Relaxed structures: P63/mmc MoTe2(0001) on 4H SiC(0001)A

3 cells of MoTe2(0001) on 4 of SiC(0001)A, with [01-10] along [11-20]; the film is strained by +0.1% and +0.1% in the plane and −0.1% along its normal. The learned potential PET-MAD placed the film on the substrate, for up to three pairs of terminations. DFT then relaxed up to 6 Å on each side of the interface, with the rest of the substrate held and the rest of the film rigid, and the same atoms of each slab alone.

The interface (40 C, 12 Mo, 40 Si and 24 Te atoms), relaxed in r2SCAN+rVV10:
116
Lattice="6.1479 0 0 -3.074 5.3243 0 0 0 64.8" pbc="T T F"
Si 3.072 1.773 6.593
C 1.629 0.942 7.52
C 4.512 0.941 7.518
C 3.071 3.441 7.515
C -0.004 3.549 7.654
Si 3.071 5.324 7.864
Si -1.455 2.71 8.213
Si 1.448 2.712 8.211
Si -0.003 5.225 8.213
C 3.073 5.324 9.919
C 3.073 0.009 10.091
C 1.545 2.656 10.09
C 4.6 2.656 10.09
Si -0.001 1.761 10.657
Si 3.073 1.773 10.69
Si -1.55 4.443 10.657
Si 1.548 4.443 10.657
C 0 1.775 12.56
C 3.074 1.775 12.56
C -1.537 4.437 12.56
C 1.537 4.437 12.56
Si 0 0 13.183
Si 3.074 0 13.183
Si -1.537 2.662 13.183
Si 1.537 2.662 13.183
C 0 0 15.068
C 3.074 0 15.068
C -1.537 2.662 15.068
C 1.537 2.662 15.068
Si 1.537 0.887 15.699
Si 4.611 0.887 15.699
Si 0 3.549 15.699
Si 3.074 3.549 15.699
C 1.537 0.887 17.591
C 4.611 0.887 17.591
C 0 3.549 17.591
C 3.074 3.549 17.591
Si 0 0 18.214
Si 3.074 0 18.214
Si -1.537 2.662 18.214
Si 1.537 2.662 18.214
C 0 0 20.1
C 3.074 0 20.1
C -1.537 2.662 20.1
C 1.537 2.662 20.1
Si 0 1.775 20.73
Si 3.074 1.775 20.73
Si -1.537 4.437 20.73
Si 1.537 4.437 20.73
C 0 1.775 22.622
C 3.074 1.775 22.622
C -1.537 4.437 22.622
C 1.537 4.437 22.622
Si 0 0 23.245
Si 3.074 0 23.245
Si -1.537 2.662 23.245
Si 1.537 2.662 23.245
C 0 0 25.131
C 3.074 0 25.131
C -1.537 2.662 25.131
C 1.537 2.662 25.131
Si 1.537 0.887 25.766
Si 4.614 0.885 25.76
Si 3.071 3.549 25.761
Si 0.001 3.553 25.761
C 1.537 0.887 27.642
C 4.625 0.886 27.662
C 3.065 3.538 27.662
C -0.005 3.562 27.663
Si -1.537 2.662 28.244
Si 3.092 0.012 28.305
Si 1.517 2.67 28.307
Si 3.075 5.302 28.304
C 3.05 0.067 30.172
C 1.492 2.608 30.176
C -1.537 2.662 30.185
C -3.003 5.312 30.17
Si -0.003 1.729 30.634
Si 3.036 1.798 30.635
Si -1.496 4.459 30.633
Te -0.499 0.943 33.348
Te -0.57 4.396 33.34
Te 2.622 2.611 33.353
Mo 1.545 0.866 35.128
Mo 1.535 4.429 35.112
Mo -1.526 2.653 35.161
Te 5.642 0.855 36.933
Te 2.551 2.661 36.927
Te -0.489 4.434 36.938
Te 1.544 0.875 40.41
Te -1.53 2.65 40.41
Te 1.544 4.425 40.41
Mo 5.64 0.874 42.204
Mo 2.567 2.649 42.204
Mo -0.508 4.424 42.204
Te 1.543 0.874 43.998
Te 4.617 2.649 43.998
Te 1.543 4.424 43.998
Te 5.64 0.878 47.517
Te 2.566 2.653 47.517
Te -0.508 4.428 47.517
Mo 1.543 0.878 49.31
Mo -1.531 2.653 49.31
Mo 1.543 4.428 49.31
Te 5.641 0.876 51.105
Te 2.567 2.651 51.105
Te -0.507 4.425 51.105
Te 1.547 0.87 54.587
Te -1.527 2.645 54.587
Te 1.547 4.42 54.587
Mo 5.643 0.87 56.38
Mo 2.569 2.645 56.38
Mo -0.505 4.42 56.38
Te 1.547 0.869 58.167
Te 4.621 2.644 58.167
Te 1.547 4.419 58.167

The strained slab of P63/mmc MoTe2(0001) alone (12 Mo and 24 Te atoms), relaxed in r2SCAN+rVV10:
36
Lattice="6.1479 0 0 -3.074 5.3243 0 0 0 38.4" pbc="T T F"
Te -0.494 0.88 6.791
Te 2.581 2.655 6.792
Te -0.493 4.429 6.791
Mo 1.556 0.883 8.58
Mo -1.518 2.657 8.58
Mo 1.555 4.432 8.581
Te -0.494 0.882 10.373
Te 2.58 2.657 10.372
Te -0.495 4.432 10.373
Te 1.557 0.878 13.852
Te -1.517 2.653 13.852
Te 1.557 4.428 13.852
Mo -0.495 0.877 15.646
Mo 2.579 2.652 15.646
Mo -0.495 4.427 15.646
Te 1.556 0.877 17.44
Te -1.518 2.652 17.44
Te 1.556 4.427 17.44
Te -0.495 0.881 20.958
Te 2.579 2.656 20.958
Te -0.495 4.431 20.958
Mo 1.556 0.881 22.752
Mo -1.518 2.656 22.752
Mo 1.555 4.431 22.752
Te -0.494 0.879 24.546
Te 2.58 2.654 24.546
Te -0.494 4.428 24.546
Te 1.56 0.873 28.029
Te -1.514 2.648 28.029
Te 1.56 4.423 28.029
Mo -0.493 0.873 29.822
Mo 2.581 2.648 29.822
Mo -0.493 4.423 29.822
Te 1.56 0.872 31.609
Te -1.514 2.647 31.609
Te 1.56 4.422 31.609

The interface (40 C, 12 Mo, 40 Si and 24 Te atoms), relaxed in r2SCAN+rVV10:
116
Lattice="6.1479 0 0 -3.074 5.3243 0 0 0 64" pbc="T T F"
C 1.532 0.915 6.517
C 0.015 3.538 6.528
C 3.045 3.537 6.522
Si 1.531 2.664 6.948
Si -1.545 2.845 7.023
Si -2.903 5.225 7.032
Si -0.171 5.233 7.025
C 3.09 0.01 8.932
C 6.129 0.01 8.934
C 4.609 2.639 8.933
C 1.536 2.662 8.939
Si 0.011 1.781 9.54
Si 3.061 1.78 9.54
Si -1.537 4.435 9.542
Si 1.536 4.423 9.539
C 0 1.775 11.436
C 3.074 1.775 11.436
C -1.537 4.437 11.436
C 1.537 4.437 11.436
Si 0 0 12.059
Si 3.074 0 12.059
Si -1.537 2.662 12.059
Si 1.537 2.662 12.059
C 0 0 13.944
C 3.074 0 13.944
C -1.537 2.662 13.944
C 1.537 2.662 13.944
Si 1.537 0.887 14.575
Si 4.611 0.887 14.575
Si 0 3.549 14.575
Si 3.074 3.549 14.575
C 1.537 0.887 16.467
C 4.611 0.887 16.467
C 0 3.549 16.467
C 3.074 3.549 16.467
Si 0 0 17.09
Si 3.074 0 17.09
Si -1.537 2.662 17.09
Si 1.537 2.662 17.09
C 0 0 18.976
C 3.074 0 18.976
C -1.537 2.662 18.976
C 1.537 2.662 18.976
Si 0 1.775 19.607
Si 3.074 1.775 19.607
Si -1.537 4.437 19.607
Si 1.537 4.437 19.607
C 0 1.775 21.498
C 3.074 1.775 21.498
C -1.537 4.437 21.498
C 1.537 4.437 21.498
Si 0 0 22.122
Si 3.074 0 22.122
Si -1.537 2.662 22.122
Si 1.537 2.662 22.122
C 0 0 24.007
C 3.074 0 24.007
C -1.537 2.662 24.007
C 1.537 2.662 24.007
Si 1.537 0.887 24.638
Si 4.611 0.887 24.638
Si 0 3.549 24.638
Si 3.074 3.549 24.638
C 4.61 0.857 26.523
C 0.025 3.564 26.523
C 3.047 3.564 26.523
C 1.537 0.887 26.59
Si 4.61 2.662 26.978
Si 1.536 2.666 27.21
Si 0.003 5.322 27.21
Si 3.07 5.323 27.21
C 4.61 2.661 28.727
C 0 0.001 29.208
C 1.537 2.659 29.208
C -0.003 5.324 29.207
Si -0.151 1.86 29.706
Si 3.222 1.86 29.706
Si -1.538 4.264 29.706
Si 1.536 4.436 29.741
C 4.609 2.663 30.989
Te 1.532 4.441 32.526
Te 1.537 0.889 32.562
Te -1.539 2.667 33.13
Mo 3.481 0.637 34.48
Mo 0.785 2.7 34.479
Mo 3.411 4.66 34.479
Te -1.539 2.667 36.117
Te 1.535 0.889 36.371
Te 1.532 4.439 36.419
Te 5.623 0.893 39.971
Te 2.549 2.668 39.971
Te -0.525 4.442 39.971
Mo 3.572 0.892 41.765
Mo 0.498 2.666 41.765
Mo 3.572 4.441 41.765
Te 5.622 0.892 43.559
Te 2.548 2.667 43.559
Te -0.526 4.441 43.559
Te 3.571 0.896 47.077
Te 0.498 2.67 47.077
Te 3.571 4.445 47.077
Mo 5.622 0.896 48.871
Mo 2.548 2.671 48.871
Mo -0.526 4.445 48.871
Te 3.572 0.893 50.665
Te 0.499 2.668 50.665
Te 3.573 4.443 50.665
Te 5.626 0.888 54.148
Te 2.552 2.662 54.148
Te -0.522 4.437 54.148
Mo 3.574 0.888 55.941
Mo 0.5 2.662 55.941
Mo 3.574 4.437 55.941
Te 5.626 0.887 57.728
Te 2.552 2.662 57.728
Te -0.522 4.436 57.728

The interface (40 C, 12 Mo, 40 Si and 24 Te atoms), relaxed in r2SCAN+rVV10:
116
Lattice="6.1479 0 0 -3.074 5.3243 0 0 0 64" pbc="T T F"
C 0.018 0.01 6.519
C 3.049 0.013 6.525
C 1.536 2.64 6.527
Si 4.608 0.702 7.029
Si 1.532 0.888 6.956
Si 0.149 3.639 7.026
Si 2.921 3.638 7.024
C 1.536 0.887 8.943
C 4.61 0.903 8.938
C -0.016 3.542 8.937
C 3.088 3.54 8.937
Si 0.014 0.008 9.521
Si 3.058 0.009 9.523
Si 1.536 2.645 9.522
Si 4.611 2.661 9.531
C 0 0 11.421
C 3.074 0 11.421
C -1.537 2.662 11.421
C 1.537 2.662 11.421
Si 0 1.775 12.052
Si 3.074 1.775 12.052
Si -1.537 4.437 12.052
Si 1.537 4.437 12.052
C 0 1.775 13.944
C 3.074 1.775 13.944
C -1.537 4.437 13.944
C 1.537 4.437 13.944
Si 0 0 14.567
Si 3.074 0 14.567
Si -1.537 2.662 14.567
Si 1.537 2.662 14.567
C 0 0 16.453
C 3.074 0 16.453
C -1.537 2.662 16.453
C 1.537 2.662 16.453
Si 1.537 0.887 17.084
Si 4.611 0.887 17.084
Si 0 3.549 17.084
Si 3.074 3.549 17.084
C 1.537 0.887 18.975
C 4.611 0.887 18.975
C 0 3.549 18.975
C 3.074 3.549 18.975
Si 0 0 19.599
Si 3.074 0 19.599
Si -1.537 2.662 19.599
Si 1.537 2.662 19.599
C 0 0 21.484
C 3.074 0 21.484
C -1.537 2.662 21.484
C 1.537 2.662 21.484
Si 0 1.775 22.115
Si 3.074 1.775 22.115
Si -1.537 4.437 22.115
Si 1.537 4.437 22.115
C 0 1.775 24.007
C 3.074 1.775 24.007
C -1.537 4.437 24.007
C 1.537 4.437 24.007
Si 0 0 24.63
Si 3.074 0 24.63
Si -1.537 2.662 24.63
Si 1.537 2.662 24.63
C 1.537 2.69 26.512
C 0.024 5.31 26.512
C 3.05 5.311 26.512
C -1.537 2.662 26.579
Si 1.537 0.888 26.982
Si 4.611 0.881 27.201
Si 0.006 3.553 27.202
Si 3.068 3.553 27.201
C 1.537 0.888 28.735
C 4.613 0.878 29.21
C 0.009 3.556 29.211
C 3.067 3.555 29.21
Si 0.151 0.088 29.717
Si 2.925 0.088 29.714
Si 1.539 2.489 29.714
Si -1.536 2.662 29.733
C 1.542 0.892 30.995
Te -1.524 2.673 32.527
Te 1.556 4.448 32.56
Te 1.55 0.901 33.133
Mo 3.875 0.947 34.479
Mo 0.344 2.89 34.481
Mo 3.512 4.186 34.481
Te 1.553 0.901 36.121
Te -1.524 2.671 36.427
Te 1.555 4.448 36.366
Te -0.49 0.907 39.966
Te 2.584 2.681 39.966
Te -0.49 4.456 39.966
Mo 3.606 0.906 41.76
Mo 0.532 2.68 41.76
Mo -2.542 4.455 41.76
Te -0.491 0.906 43.554
Te 2.583 2.681 43.554
Te -0.491 4.455 43.554
Te 3.606 0.909 47.072
Te 0.532 2.684 47.072
Te -2.542 4.459 47.072
Mo -0.491 0.91 48.866
Mo 2.583 2.684 48.866
Mo -0.491 4.459 48.866
Te 3.607 0.907 50.66
Te 0.533 2.682 50.66
Te -2.541 4.457 50.66
Te -0.487 0.902 54.143
Te 2.587 2.676 54.143
Te -0.487 4.451 54.143
Mo 3.608 0.902 55.936
Mo 0.534 2.676 55.936
Mo -2.54 4.451 55.936
Te -0.487 0.901 57.723
Te 2.587 2.675 57.723
Te -0.487 4.45 57.723
